Relaxed structures from a DFT study of interstitial Cr in B4C (Cm)

They can include metastable forms and reference structures, such as a clean host or a free molecule. Learned potentials proposed many of the starting structures, and made any amorphous part.

A periodic cell (B96C24Cr, charge -2, net moment 2 μB), relaxed in r2SCAN with forces of up to 0.14 eV/Å left:
121
Lattice="-4.8622 0 8.8409 -8.7521 -5.594 -0.0004 8.7521 -5.594 0.0004" pbc="T T T"
B -4.38 -2.797 0.005
B 4.204 -2.793 0.072
B 0.84 -9.731 0.512
B -3.491 -6.958 0.516
B 0.843 -7.049 0.514
B 5.25 -6.955 0.523
B -3.499 -4.23 0.521
B 5.258 -4.227 0.523
B 0.847 -4.145 0.507
B 0.852 -1.446 0.507
B -1.988 -9.275 1.333
B -1.992 -7.498 1.331
B -1.996 -3.696 1.329
B -1.996 -1.898 1.328
B -0.595 -10.256 1.419
B 3.806 -7.493 1.449
B 2.329 -6.583 1.37
B -0.597 -6.519 1.422
B -6.369 -6.315 1.36
B 2.384 -4.876 1.357
B -0.592 -4.701 1.42
B -6.421 -4.607 1.365
B -4.945 -3.692 1.449
B -0.591 -0.889 1.423
Cr 2.365 -2.804 1.508
B -4.878 -7.096 1.586
B 3.876 -4.11 1.613
B 0.883 -9.731 2.279
B -7.848 -6.966 2.295
B 0.882 -7.048 2.278
B 5.334 -6.959 2.277
B -3.34 -6.909 2.295
B 5.425 -4.279 2.299
B -3.417 -4.224 2.274
B 0.899 -4.216 2.295
B -2.567 -8.389 2.791
B 1.74 -5.658 2.83
B -7.009 -5.527 2.828
B -2.551 -2.796 2.788
B -4.426 -8.39 2.869
B -8.772 -5.571 2.912
B -0.021 -5.618 2.913
B -4.334 -2.796 2.905
C 1.05 -8.39 3.123
C -3.227 -5.564 3.119
C 5.529 -5.62 3.12
B 4.08 -5.364 3.148
C 1.07 -2.794 3.13
B -4.668 -5.811 3.173
B -0.295 -8.392 3.579
B -0.273 -2.802 3.582
C -5.931 -5.603 3.998
C 2.823 -5.582 3.994
C -1.629 -8.391 4.094
C -1.609 -2.796 4.092
B -6.805 -8.391 4.449
C -5.079 -8.387 4.401
C -9.468 -5.582 4.408
B -2.446 -5.576 4.449
C -0.717 -5.604 4.407
B -6.777 -2.795 4.403
C -5.051 -2.794 4.38
B -2.445 -0.021 4.448
B -5.932 -6.934 4.914
B 2.872 -6.926 4.891
B -5.878 -4.257 4.891
B 2.824 -4.254 4.911
B -1.569 -9.751 4.954
B -1.565 -7.03 4.953
B -1.559 -4.158 4.967
B -1.556 -1.436 4.967
B -4.434 -9.295 5.76
B -7.383 -7.472 5.847
B -4.434 -7.489 5.757
B 1.401 -7.474 5.816
B -8.808 -6.487 5.769
B -0.045 -6.502 5.76
B -8.798 -4.687 5.757
B -0.054 -4.703 5.768
B -7.352 -3.711 5.817
B -4.407 -3.698 5.759
B 1.37 -3.714 5.85
B -4.407 -1.9 5.755
B -3.008 -10.283 5.857
B -3.007 -6.5 5.86
B -2.999 -4.681 5.871
B -2.999 -0.911 5.872
B -1.487 -9.766 6.696
B -5.874 -6.963 6.678
B -1.485 -7.016 6.696
B 2.904 -6.967 6.661
B -5.848 -4.22 6.662
B -1.483 -4.155 6.715
B 2.881 -4.225 6.677
B -1.482 -1.437 6.713
B -5.013 -8.39 7.195
B -9.362 -5.59 7.209
B -0.608 -5.596 7.21
B -4.971 -2.796 7.192
B -6.812 -8.392 7.324
B -11.162 -5.586 7.325
B -2.409 -5.601 7.328
B -6.772 -2.797 7.29
C -1.369 -8.391 7.529
C -5.733 -5.592 7.507
C 3.019 -5.597 7.506
C -1.349 -2.794 7.498
B -2.722 -8.389 7.975
B -7.072 -5.583 7.995
B 1.681 -5.609 7.995
B -2.542 -2.795 8.39
C -4.065 -8.389 8.478
C -8.407 -5.579 8.493
C 0.347 -5.604 8.496
C -4.054 -2.795 8.473
C -7.539 -8.392 8.836
C -3.155 -5.653 8.804
B -4.876 -5.601 8.837
B 3.876 -5.584 8.838
C -11.906 -5.53 8.805
C -7.507 -2.794 8.796

A periodic cell (B96C24Cr, charge -4), relaxed in r2SCAN with forces of up to 0.18 eV/Å left:
121
Lattice="-4.8622 0 8.8409 -8.7521 -5.594 -0.0004 8.7521 -5.594 0.0004" pbc="T T T"
B -4.375 -8.379 0.001
B 8.641 -5.593 0
B -4.364 -2.8 0.001
B 0.917 -7.03 0.436
B 0.841 -9.76 0.53
B -3.499 -6.952 0.535
B 5.261 -6.951 0.546
B 5.233 -4.251 0.533
B -3.5 -4.231 0.536
B 0.851 -4.15 0.495
B 0.848 -1.424 0.526
B -1.993 -7.514 1.34
B -0.547 -6.547 1.31
B 2.414 -6.488 1.264
B 2.382 -4.681 1.295
B -2.011 -9.305 1.367
B -4.951 -7.461 1.427
B 3.81 -7.491 1.406
B -6.396 -6.493 1.363
B -6.404 -4.691 1.361
B -0.582 -4.707 1.37
B -4.962 -3.715 1.427
B -2.006 -3.698 1.362
B 3.798 -3.678 1.418
B -2.003 -1.9 1.361
B -0.594 -0.905 1.448
B -0.593 -10.281 1.45
B 1.029 -7.071 2.143
B 0.951 -4.153 2.207
B 0.9 -9.743 2.312
B 5.288 -6.974 2.276
B -3.433 -6.943 2.286
B -3.45 -4.234 2.285
B 5.291 -4.206 2.279
B 0.9 -1.441 2.305
B -0.011 -5.76 2.724
B 1.82 -5.619 2.709
B -2.556 -8.396 2.812
B -6.901 -5.589 2.81
B -2.595 -2.774 2.804
B -4.366 -8.363 2.886
B -8.733 -5.593 2.92
B -4.383 -2.806 2.882
C 0.982 -8.351 3.089
C -3.278 -5.586 3.097
C 5.394 -5.59 3.119
C 0.959 -2.831 3.119
B 4.048 -5.586 3.601
B -0.337 -7.846 3.713
B -0.404 -3.148 3.845
B -4.427 -5.63 4.038
C -1.664 -8.456 4.126
C -0.562 -6.295 4.112
C -5.935 -5.585 4.105
C 2.706 -5.605 4.089
C -1.766 -2.67 4.111
B -2.204 -5.591 4.291
B -2.462 -11.168 4.441
B -6.828 -8.356 4.391
C -5.109 -8.374 4.362
B 1.893 -8.386 4.394
C -9.464 -5.587 4.407
Cr 0.66 -4.639 4.366
C -5.102 -2.784 4.376
B -1.555 -9.77 4.928
B 2.804 -6.979 4.947
B -5.947 -4.222 4.933
B -1.541 -4.048 4.911
B -1.609 -1.396 4.948
B -1.772 -7.135 4.995
B -6.002 -6.921 4.952
B 2.805 -4.214 4.969
B -4.389 -9.241 5.746
B -4.445 -7.447 5.697
B 0.044 -6.45 5.713
B -3.107 -6.378 5.716
B -4.408 -3.653 5.735
B -8.832 -6.498 5.772
B -8.81 -4.7 5.765
B -2.963 -4.628 5.797
B -7.381 -3.708 5.848
B -4.447 -1.859 5.774
B -2.992 -10.251 5.86
B -7.386 -7.465 5.88
B 1.372 -7.514 5.88
B -3.024 -0.868 5.881
B 1.449 -3.675 6.051
B 0.282 -4.808 6.283
B -1.416 -7.013 6.648
B -5.732 -9.788 6.7
B -1.483 -9.761 6.696
B -5.866 -6.939 6.681
B 2.866 -6.931 6.702
B -5.852 -4.19 6.67
B -1.419 -4.157 6.674
B -1.511 -1.406 6.705
B -4.933 -8.351 7.183
B -9.38 -5.59 7.221
B -4.993 -2.765 7.204
B -11.182 -5.579 7.344
B -2.472 -5.554 7.265
B -6.776 -2.787 7.33
B -6.717 -8.342 7.367
B -0.745 -5.616 7.36
C -1.312 -8.383 7.506
C -5.73 -5.562 7.481
C 2.907 -5.549 7.511
C -1.348 -2.773 7.526
B 1.37 -5.377 7.583
B -2.66 -8.381 7.938
B -2.703 -2.887 7.94
B -7.072 -5.582 7.963
C -3.992 -8.407 8.464
C -8.402 -5.592 8.498
C -4.037 -2.784 8.486
C 0.272 -5.63 8.589
C -3.136 -5.584 8.745
C -7.49 -8.397 8.833
C -11.927 -5.586 8.825
B -4.861 -5.588 8.787
C -7.5 -2.783 8.828

A periodic cell (B96C24Cr, charge -4, net moment 2 μB), relaxed in r2SCAN with forces of up to 0.22 eV/Å left:
121
Lattice="-4.8622 0 8.8409 -8.7521 -5.594 -0.0004 8.7521 -5.594 0.0004" pbc="T T T"
B -4.369 -8.376 0.004
B -4.361 -2.805 0.007
B 0.915 -7.025 0.442
B 0.83 -9.749 0.521
B -3.495 -6.95 0.53
B -3.498 -4.233 0.536
B 5.229 -4.249 0.541
B 0.857 -4.139 0.509
B 0.836 -1.407 0.52
B 5.266 -6.96 0.561
B -1.988 -7.508 1.337
B -0.544 -6.535 1.316
B 2.418 -6.481 1.279
B 2.386 -4.671 1.294
B -0.606 -10.27 1.439
B -2.016 -9.297 1.362
B -4.955 -7.455 1.423
B 3.814 -7.495 1.416
B -6.408 -6.476 1.353
B -6.418 -4.676 1.356
B -0.58 -4.707 1.369
B -4.962 -3.713 1.429
B -1.998 -3.7 1.359
B 3.798 -3.672 1.421
B -1.999 -1.905 1.367
B -0.602 -0.896 1.44
B 1.025 -7.062 2.142
B 0.947 -4.136 2.224
B 0.88 -9.725 2.304
B -3.428 -6.951 2.278
B 5.298 -6.98 2.287
B -3.44 -4.228 2.283
B 5.292 -4.205 2.281
B 0.895 -1.417 2.286
B -0.013 -5.739 2.732
B 1.828 -5.611 2.704
B -2.56 -8.396 2.81
B -6.951 -5.574 2.79
B -2.578 -2.785 2.815
B -4.364 -8.361 2.887
B -8.754 -5.584 2.906
B -4.374 -2.806 2.889
C 0.971 -8.338 3.093
C -3.279 -5.592 3.103
C 5.398 -5.592 3.119
C 0.962 -2.779 3.099
B 4.053 -5.591 3.615
B -0.366 -7.841 3.698
B -4.562 -5.614 3.765
B -0.355 -3.173 3.82
C -1.673 -8.471 4.123
C -0.592 -6.294 4.118
C -5.982 -5.582 4.075
C 2.713 -5.611 4.092
C -1.725 -2.699 4.116
B -2.253 -5.603 4.348
C -5.086 -8.357 4.362
B 1.886 -8.38 4.395
C -9.464 -5.591 4.403
B 6.293 -5.585 4.439
Cr 0.716 -4.741 4.366
C -5.095 -2.791 4.379
B 1.91 -2.773 4.387
B -1.557 -9.78 4.928
B 2.807 -6.982 4.948
B -5.971 -6.938 4.936
B -5.939 -4.217 4.926
B -1.501 -4.061 4.92
B -1.59 -1.408 4.943
B -1.719 -7.153 4.99
B 2.814 -4.208 4.956
B -4.394 -9.245 5.743
B -4.42 -7.443 5.721
B 0.024 -6.448 5.743
B -4.394 -3.679 5.739
B -8.821 -6.496 5.772
B -3.032 -6.442 5.819
B -8.81 -4.702 5.764
B -2.918 -4.652 5.81
B -7.38 -3.71 5.847
B -4.439 -1.876 5.769
B -2.995 -10.26 5.857
B -7.373 -7.456 5.873
B 1.371 -7.513 5.883
B -3.017 -0.882 5.873
B 1.433 -3.67 6.033
B 0.243 -4.774 6.291
B -5.742 -9.779 6.694
B -1.485 -9.766 6.695
B -1.463 -7.017 6.688
B -5.855 -6.937 6.676
B 2.866 -6.933 6.7
B -5.848 -4.199 6.668
B -1.419 -4.164 6.706
B -1.505 -1.41 6.703
B -4.94 -8.349 7.184
B -9.38 -5.592 7.219
B -4.987 -2.773 7.201
B -11.185 -5.581 7.337
B -2.442 -5.569 7.296
B -6.773 -2.791 7.328
B -6.715 -8.341 7.354
B -0.703 -5.63 7.373
C -1.32 -8.4 7.523
C -5.725 -5.564 7.483
C 2.881 -5.543 7.498
C -1.356 -2.771 7.542
B 1.334 -5.358 7.595
B -2.672 -8.366 7.94
B -7.067 -5.586 7.961
B -2.701 -2.845 7.986
C -4.004 -8.398 8.465
C -8.399 -5.59 8.495
C -4.045 -2.775 8.492
C 0.273 -5.637 8.621
C -7.488 -8.392 8.828
C -11.937 -5.575 8.814
B -4.851 -5.582 8.788
C -3.13 -5.575 8.756
B 3.759 -5.582 8.83
C -7.495 -2.788 8.832

A periodic cell (B96C24Cr, charge +6), relaxed in r2SCAN with forces of up to 0.21 eV/Å left:
121
Lattice="-4.8622 0 8.8409 -8.7521 -5.594 -0.0004 8.7521 -5.594 0.0004" pbc="T T T"
B 0.853 -9.755 0.505
B -3.506 -6.963 0.497
B 0.856 -7.03 0.503
B 5.208 -6.918 0.484
B -3.539 -4.271 0.485
B 0.925 -4.156 0.469
B 5.25 -4.229 0.5
B 0.923 -1.443 0.47
B -1.998 -9.299 1.325
B -1.997 -7.493 1.318
B -6.336 -6.492 1.305
B 2.369 -6.489 1.322
B -6.385 -4.701 1.321
B 2.416 -4.696 1.309
B -2.083 -3.7 1.295
B -2.082 -1.903 1.293
B -0.585 -10.278 1.433
B -4.938 -7.489 1.413
B 3.789 -7.478 1.425
B -0.587 -6.511 1.428
B -0.523 -4.701 1.433
B -4.963 -3.711 1.422
B 3.814 -3.703 1.416
B -0.525 -0.897 1.439
B -3.429 -6.974 2.248
B 0.946 -9.749 2.264
B -7.73 -7.013 2.279
B 0.942 -7.032 2.264
B 5.281 -6.932 2.265
B -3.468 -4.257 2.264
B 1.009 -4.182 2.279
B 5.327 -4.216 2.25
Cr -0.583 -2.802 2.413
B -2.545 -8.39 2.775
B -6.916 -5.574 2.799
B 1.835 -5.618 2.797
B -2.619 -2.797 2.814
B -4.33 -8.391 2.885
B -8.728 -5.558 2.925
B 0.022 -5.629 2.922
B -4.397 -2.801 2.914
C 1.072 -8.392 3.076
C -3.3 -5.603 3.073
C 5.451 -5.589 3.079
C 1.137 -2.796 3.158
B -0.271 -8.39 3.58
B -4.643 -5.616 3.56
B 4.108 -5.569 3.562
C -1.615 -8.39 4.067
C -5.981 -5.592 4.074
C 2.767 -5.595 4.071
C -1.546 -2.797 4.094
B -6.677 -8.393 4.398
C -5.01 -8.384 4.388
B 1.937 -8.389 4.399
C -9.464 -5.567 4.375
B -2.45 -5.613 4.391
C -0.717 -5.616 4.372
B 6.305 -5.579 4.392
C -5.086 -2.797 4.389
B 0.144 -2.791 4.596
B -1.57 -9.74 4.926
B -1.566 -7.04 4.925
B 2.808 -6.954 4.93
B -5.9 -6.927 4.931
B 2.849 -4.264 4.933
B -5.939 -4.232 4.927
B -1.585 -4.189 4.916
B -1.569 -1.407 4.919
B -8.839 -6.504 5.696
B -0.045 -6.502 5.736
B -8.797 -4.687 5.73
B -0.092 -4.686 5.689
B -4.436 -3.697 5.747
B -4.435 -1.895 5.748
B -3.006 -10.288 5.837
B -4.421 -9.303 5.752
B -7.369 -7.497 5.806
B -4.416 -7.483 5.756
B 1.372 -7.478 5.828
B -3.004 -6.496 5.841
B -3.024 -4.676 5.834
B -7.384 -3.706 5.831
B 1.381 -3.686 5.803
B -3.021 -0.916 5.837
B -1.481 -9.768 6.674
B -5.856 -6.954 6.694
B -1.472 -7.013 6.673
B 2.883 -6.969 6.678
B -5.869 -4.215 6.678
B -1.504 -4.167 6.683
B 2.896 -4.235 6.693
B -1.504 -1.426 6.683
B -5.006 -8.394 7.206
B -9.359 -5.607 7.192
B -0.605 -5.575 7.19
B -4.995 -2.796 7.198
B -6.799 -8.392 7.321
B -11.158 -5.6 7.302
B -2.404 -5.588 7.304
B -6.788 -2.795 7.301
C -1.374 -8.39 7.493
C -5.729 -5.58 7.502
C 3.02 -5.604 7.504
C -1.335 -2.796 7.48
B -2.688 -2.798 7.932
B -2.726 -8.388 7.964
B -7.083 -5.599 7.952
B 1.669 -5.593 7.962
C -4.064 -8.393 8.499
C -8.419 -5.612 8.473
C 0.332 -5.579 8.477
C -4.025 -2.8 8.473
C -7.514 -8.393 8.792
B -0.514 -8.393 8.806
C -11.87 -5.595 8.792
B -4.851 -5.585 8.799
C -3.115 -5.594 8.792
C -7.561 -2.794 8.762
B -0.489 -2.801 8.815
B -4.849 -0.012 8.797

A periodic cell (B96C24Cr, charge +6, net moment 4 μB), relaxed in r2SCAN with forces of up to 0.19 eV/Å left:
121
Lattice="-4.8622 0 8.8409 -8.7521 -5.594 -0.0004 8.7521 -5.594 0.0004" pbc="T T T"
B 4.37 -8.388 0.006
B 0.788 -4.228 0.448
B 0.86 -9.724 0.518
B 0.864 -7.057 0.514
B 5.243 -6.953 0.532
B -3.446 -6.936 0.518
B -3.513 -4.233 0.53
B 5.308 -4.25 0.518
B 0.793 -1.364 0.455
Cr 2.122 -2.797 1.219
B -1.976 -7.497 1.349
B -6.367 -6.359 1.317
B 2.387 -4.828 1.311
B -2.006 -3.691 1.342
B -2.007 -1.897 1.343
B -0.577 -10.26 1.444
B -1.975 -9.282 1.352
B 3.816 -7.487 1.447
B 2.375 -6.555 1.357
B -0.573 -6.522 1.442
B -0.618 -4.712 1.426
B -6.379 -4.635 1.358
B -4.939 -3.696 1.447
B -0.613 -0.88 1.434
B -4.827 -7.448 1.454
B 3.929 -3.736 1.455
B 0.93 -9.739 2.287
B -7.866 -6.952 2.288
B 0.933 -7.038 2.281
B 5.326 -6.965 2.287
B -3.388 -6.946 2.303
B -3.424 -4.217 2.288
B 0.88 -4.231 2.285
B 5.365 -4.239 2.303
B -2.514 -8.389 2.809
B -6.943 -5.551 2.814
B 1.808 -5.634 2.81
B -2.548 -2.796 2.799
B -8.758 -5.556 2.924
B -0.008 -5.629 2.918
B -4.35 -2.795 2.923
B -4.296 -8.39 2.964
C 1.152 -2.796 3.032
C 1.062 -8.388 3.108
C -3.289 -5.58 3.111
C 5.46 -5.602 3.113
B -0.262 -2.795 3.435
B -0.277 -8.39 3.606
B -4.637 -5.561 3.586
B 4.11 -5.626 3.584
C -1.616 -8.39 4.115
C -5.987 -5.59 4.079
C 2.76 -5.599 4.078
C -1.556 -2.797 4.071
B -6.782 -8.391 4.409
C -5.06 -8.391 4.399
B 1.937 -8.392 4.413
C -9.463 -5.597 4.406
B -2.429 -5.579 4.418
C -0.707 -5.586 4.404
C -5.09 -2.797 4.394
B -2.432 -0.016 4.42
B -1.57 -7.034 4.949
B -5.93 -6.94 4.933
B 2.795 -6.949 4.938
B -5.953 -4.24 4.938
B 2.827 -4.247 4.93
B -1.543 -4.143 4.935
B -1.545 -1.451 4.935
B -1.577 -9.75 4.954
B -4.425 -9.285 5.763
B -7.373 -7.49 5.844
B -4.424 -7.501 5.76
B -8.806 -6.495 5.771
B -0.052 -6.474 5.776
B -8.81 -4.711 5.775
B -0.052 -4.695 5.77
B -4.45 -3.696 5.764
B 1.379 -3.696 5.847
B -4.454 -1.902 5.76
B -3.006 -10.303 5.869
B 1.359 -7.494 5.864
B -3.001 -6.482 5.869
B -2.998 -4.666 5.868
B -7.389 -3.7 5.864
B -3.001 -0.929 5.872
B -1.49 -9.757 6.716
B -5.862 -6.964 6.692
B -1.478 -7.026 6.714
B 2.87 -6.953 6.707
B -5.882 -4.234 6.704
B -1.494 -4.168 6.72
B 2.895 -4.226 6.691
B -1.495 -1.425 6.719
B -4.984 -8.391 7.217
B -9.375 -5.595 7.244
B -0.622 -5.592 7.246
B -5.049 -2.799 7.218
B -6.765 -8.392 7.326
B -11.165 -5.58 7.343
B -2.411 -5.609 7.34
B -6.816 -2.798 7.345
C -1.34 -8.389 7.519
C -5.742 -5.604 7.504
C 3.009 -5.586 7.507
C -1.296 -2.798 7.555
B -2.723 -2.784 7.656
B -2.694 -8.397 7.979
B -7.091 -5.571 7.98
B 1.661 -5.606 7.984
C -4.036 -8.393 8.497
C -8.421 -5.585 8.516
C 0.332 -5.597 8.516
C -4.003 -2.793 8.457
B -4.915 -11.134 8.831
B -9.163 -8.39 8.831
C -7.466 -8.388 8.817
B -4.911 -5.649 8.824
C -3.151 -5.645 8.796
C -11.905 -5.538 8.799
C -7.519 -2.793 8.824

A periodic cell (B96C24Cr, charge -3, net moment 1 μB), relaxed in r2SCAN with forces of up to 0.10 eV/Å left:
121
Lattice="-4.8622 0 8.8409 -8.7521 -5.594 -0.0004 8.7521 -5.594 0.0004" pbc="T T T"
C -2.649 -8.391 0.004
B 4.364 -8.391 0.007
B 4.067 -2.795 0.13
B 0.838 -9.738 0.514
B -3.484 -6.986 0.523
B 0.844 -7.04 0.515
B 5.239 -6.951 0.523
B -3.51 -4.236 0.522
B 5.267 -4.202 0.526
B 0.82 -4.135 0.518
B 0.822 -1.459 0.522
B -1.973 -9.272 1.332
B -1.973 -7.507 1.33
B -2.009 -3.697 1.322
B -2.01 -1.898 1.32
B -0.599 -10.267 1.42
B 2.325 -6.567 1.37
B -0.598 -6.512 1.422
B -6.372 -6.337 1.378
B 2.377 -4.847 1.376
B -0.608 -4.7 1.423
B -6.43 -4.62 1.367
B -0.609 -0.891 1.425
B 3.797 -7.489 1.451
B -4.954 -3.696 1.452
Cr 2.358 -2.795 1.473
B -4.868 -7.072 1.636
B 3.882 -4.115 1.641
B -3.309 -9.871 2.299
B 0.884 -9.736 2.274
B 0.888 -7.044 2.274
B 5.329 -6.955 2.276
B -3.31 -6.909 2.298
B -3.421 -4.229 2.275
B 0.896 -4.204 2.292
B 0.897 -1.389 2.294
B -2.547 -8.391 2.796
B 1.736 -5.655 2.834
B -7.017 -5.53 2.833
B -2.555 -2.796 2.782
B -4.426 -8.391 2.877
B -8.772 -5.576 2.913
B -0.02 -5.613 2.913
B -4.336 -2.796 2.902
C 1.053 -8.39 3.115
B -4.679 -5.851 3.081
C -3.221 -5.565 3.113
C 5.532 -5.619 3.114
B 4.073 -5.334 3.084
C 1.083 -2.797 3.136
B -0.292 -8.394 3.569
B -0.265 -2.798 3.566
C -5.919 -5.611 3.986
C 2.831 -5.576 3.988
C -1.616 -8.392 4.106
C -1.603 -2.796 4.084
C -5.068 -8.387 4.411
C -9.468 -5.586 4.407
B -2.454 -5.572 4.446
C -0.716 -5.6 4.406
B -6.776 -2.796 4.4
C -5.052 -2.794 4.374
B -2.453 -0.024 4.445
B -6.797 -8.391 4.453
B -5.923 -6.931 4.912
B 2.874 -6.92 4.883
B -5.874 -4.266 4.881
B 2.832 -4.254 4.912
B -1.566 -9.756 4.954
B -1.562 -7.025 4.953
B -1.554 -4.158 4.963
B -1.556 -1.437 4.964
B -4.407 -1.9 5.748
B -4.429 -9.295 5.766
B -7.375 -7.473 5.849
B -4.428 -7.489 5.762
B 1.404 -7.474 5.812
B -8.804 -6.488 5.768
B -0.041 -6.499 5.76
B -8.795 -4.69 5.756
B -0.049 -4.702 5.767
B -7.348 -3.712 5.813
B -4.407 -3.699 5.754
B -3.005 -10.286 5.858
B -3.004 -6.496 5.86
B -2.996 -4.679 5.869
B 1.378 -3.712 5.853
B -2.999 -0.911 5.872
B -1.484 -9.768 6.696
B -5.871 -6.962 6.681
B -1.482 -7.013 6.696
B 2.906 -6.967 6.657
B -5.847 -4.222 6.658
B -1.477 -4.154 6.709
B 2.884 -4.225 6.681
B -1.477 -1.438 6.707
B -5.007 -8.39 7.199
B -9.357 -5.594 7.21
B -0.603 -5.592 7.211
B -4.966 -2.797 7.185
B -6.806 -8.392 7.333
B -11.16 -5.589 7.329
B -2.407 -5.596 7.331
B -6.77 -2.798 7.285
C -1.374 -8.391 7.527
C -5.739 -5.589 7.51
C 3.015 -5.601 7.509
C -1.34 -2.794 7.478
B -2.725 -8.389 7.983
B -7.072 -5.596 8.021
B 1.683 -5.599 8.022
B -2.528 -2.791 8.373
C -4.065 -8.388 8.488
C -8.413 -5.59 8.501
C 0.343 -5.595 8.503
C -4.052 -2.795 8.473
B -4.876 -5.591 8.839
C -3.152 -5.642 8.812
B 3.877 -5.596 8.84
C -11.903 -5.537 8.813
C -7.515 -2.795 8.791

A periodic cell (B96C24Cr, charge -3, net moment 3 μB), relaxed in r2SCAN with forces of up to 0.18 eV/Å left:
121
Lattice="-4.8622 0 8.8409 -8.7521 -5.594 -0.0004 8.7521 -5.594 0.0004" pbc="T T T"
B 4.37 -8.39 0.007
B 4.24 -2.791 0.059
B 0.834 -9.73 0.509
B -3.497 -6.951 0.527
B 0.839 -7.049 0.512
B 5.245 -6.954 0.523
B -3.502 -4.23 0.52
B 5.254 -4.231 0.536
B 0.842 -4.147 0.506
B 0.841 -1.434 0.498
B -1.99 -9.28 1.333
B -1.994 -7.492 1.333
B -6.394 -6.313 1.327
B 2.373 -4.877 1.337
B -1.998 -3.695 1.325
B -1.998 -1.897 1.323
B -0.601 -10.254 1.414
B 3.804 -7.495 1.45
B 2.326 -6.585 1.365
B -0.602 -6.52 1.421
B -0.594 -4.701 1.419
B -6.424 -4.606 1.353
B -4.947 -3.694 1.448
B -0.595 -0.887 1.423
B -4.886 -7.033 1.623
Cr 2.419 -2.809 1.552
B 3.878 -4.163 1.661
B -3.312 -9.877 2.315
B 0.882 -9.733 2.277
B -7.838 -6.962 2.279
B 0.879 -7.048 2.278
B 5.338 -6.955 2.279
B -3.331 -6.903 2.309
B -3.413 -4.233 2.277
B 0.904 -4.215 2.29
B -2.557 -8.389 2.789
B 1.743 -5.658 2.827
B -7.004 -5.528 2.819
B -2.55 -2.797 2.784
B -4.401 -8.39 2.882
B -8.771 -5.565 2.907
B -0.018 -5.62 2.914
B -4.332 -2.798 2.903
C 1.054 -8.39 3.122
B -4.67 -5.843 3.121
C -3.213 -5.559 3.125
C 5.537 -5.626 3.126
B 4.078 -5.343 3.109
C 1.071 -2.786 3.122
B -0.289 -8.392 3.578
B -0.268 -2.812 3.579
C -5.922 -5.61 3.992
C 2.83 -5.582 3.992
C -1.621 -8.39 4.097
C -1.607 -2.798 4.091
B -6.807 -8.386 4.445
C -5.071 -8.388 4.407
C -9.468 -5.583 4.407
C -0.715 -5.603 4.41
B -6.774 -2.798 4.404
C -5.05 -2.796 4.376
B -2.447 -0.026 4.45
B -2.447 -5.573 4.452
B -5.931 -6.931 4.911
B 2.874 -6.923 4.888
B -5.875 -4.265 4.886
B 2.821 -4.254 4.91
B -1.571 -9.753 4.953
B -1.563 -7.027 4.953
B -1.559 -4.156 4.97
B -1.554 -1.439 4.968
B -4.44 -9.296 5.761
B -7.385 -7.473 5.847
B -4.436 -7.491 5.761
B 1.404 -7.476 5.818
B -8.808 -6.487 5.77
B -0.042 -6.501 5.763
B -8.799 -4.687 5.757
B -0.055 -4.703 5.767
B -7.35 -3.711 5.819
B -4.407 -3.699 5.756
B 1.367 -3.712 5.841
B -4.406 -1.901 5.752
B -3.011 -10.284 5.855
B -3.007 -6.5 5.861
B -2.998 -4.681 5.871
B -2.997 -0.914 5.872
B -1.491 -9.765 6.696
B -5.878 -6.963 6.677
B -1.485 -7.017 6.696
B 2.907 -6.968 6.66
B -5.846 -4.22 6.66
B -1.484 -4.154 6.716
B 2.871 -4.224 6.679
B -1.483 -1.438 6.715
B -5.021 -8.391 7.196
B -9.363 -5.589 7.21
B -0.607 -5.595 7.212
B -4.963 -2.796 7.189
B -6.825 -8.394 7.322
B -11.166 -5.588 7.322
B -2.411 -5.6 7.326
B -6.767 -2.797 7.289
C -1.371 -8.39 7.531
C -5.738 -5.591 7.503
C 3.004 -5.597 7.5
C -1.35 -2.794 7.505
B -2.723 -8.393 7.993
B -7.07 -5.594 8.009
B 1.678 -5.587 8.024
B -2.529 -2.798 8.424
C -4.074 -8.389 8.475
C -8.41 -5.579 8.492
C 0.337 -5.602 8.503
C -4.047 -2.793 8.476
C -7.563 -8.391 8.836
C -3.163 -5.652 8.799
B -4.886 -5.603 8.837
B 3.855 -5.579 8.833
C -11.921 -5.536 8.796
C -7.503 -2.794 8.796
